Relaxed structures: In0.625Ga0.375As/InAs on In0.625Al0.375As(001)

Each layer is strained to the substrate's lattice, and an alloy is one quasirandom cell.

A superlattice of the two layers (As48Ga7In41), relaxed in r2SCAN:
96
Lattice="8.3835 0 0 0 8.3835 0 0 0 36.559" pbc="T T T"
In 0.011 0 0.711
In 4.183 0 0.71
In 0.01 4.192 0.703
Ga 4.183 4.192 0.67
As 2.213 4.192 2.146
As 6.172 4.192 2.107
As 6.288 0 2.242
As 2.097 0 2.279
In 6.247 2.139 3.724
In 6.246 6.244 3.724
In 2.141 2.138 3.775
In 2.141 6.246 3.775
As 8.36 2.206 5.251
As 8.36 6.177 5.251
As 4.221 2.095 5.371
As 4.221 6.289 5.371
Ga 4.23 0 6.714
In 8.334 0 6.689
Ga 4.225 4.192 6.695
Ga 8.343 4.192 6.68
As 2.09 4.192 7.942
As 2.195 0 8.052
As 6.281 4.192 8.11
As 6.177 0 8.225
In 2.129 2.135 9.535
Ga 6.244 2.136 9.534
In 2.129 6.248 9.535
Ga 6.244 6.248 9.534
As 8.279 2.097 10.905
As 8.279 6.286 10.905
As 4.289 2.208 11.032
As 4.289 6.175 11.032
In 4.235 0 12.467
In 8.335 0 12.457
Ga 4.241 4.192 12.49
In 8.344 4.192 12.461
As 2.191 4.192 13.871
As 2.091 0 13.956
As 6.199 4.192 13.97
As 6.288 0 14.059
In 2.118 2.119 15.486
In 2.118 6.264 15.486
In 6.271 2.121 15.561
In 6.271 6.263 15.561
As 0.024 2.12 17.057
As 4.172 2.099 17.1
As 0.024 6.264 17.057
As 4.172 6.284 17.1
In 0.013 0 18.594
In 4.182 0 18.648
In 0.014 4.192 18.643
In 4.182 4.192 18.654
As 2.083 0 20.193
As 6.304 0 20.17
As 2.095 4.192 20.214
As 6.293 4.192 20.189
In 6.294 2.091 21.74
In 6.294 6.293 21.74
In 2.094 2.09 21.757
In 2.094 6.293 21.757
As 4.199 2.093 23.302
As 8.381 2.095 23.309
As 4.199 6.29 23.302
As 8.381 6.289 23.309
In 0 0 24.865
In 4.196 0 24.863
In 0 4.192 24.864
In 4.196 4.192 24.86
As 2.098 0 26.416
As 6.29 0 26.42
As 2.097 4.192 26.419
As 6.29 4.192 26.423
In 2.094 2.093 27.976
In 6.293 2.093 27.977
In 2.094 6.29 27.976
In 6.293 6.29 27.977
As 0.002 2.084 29.541
As 4.194 2.093 29.525
As 0.002 6.3 29.541
As 4.194 6.291 29.525
In 0 0 31.124
In 4.195 0 31.084
In 0 4.192 31.08
In 4.195 4.192 31.073
As 2.101 4.192 32.623
As 6.286 4.192 32.63
As 2.118 0 32.663
As 6.268 0 32.67
In 2.121 2.114 34.198
In 6.265 2.114 34.208
In 2.121 6.27 34.198
In 6.265 6.269 34.208
As 0.007 2.093 35.718
As 0.007 6.29 35.718
As 4.187 2.186 35.804
As 4.187 6.197 35.804
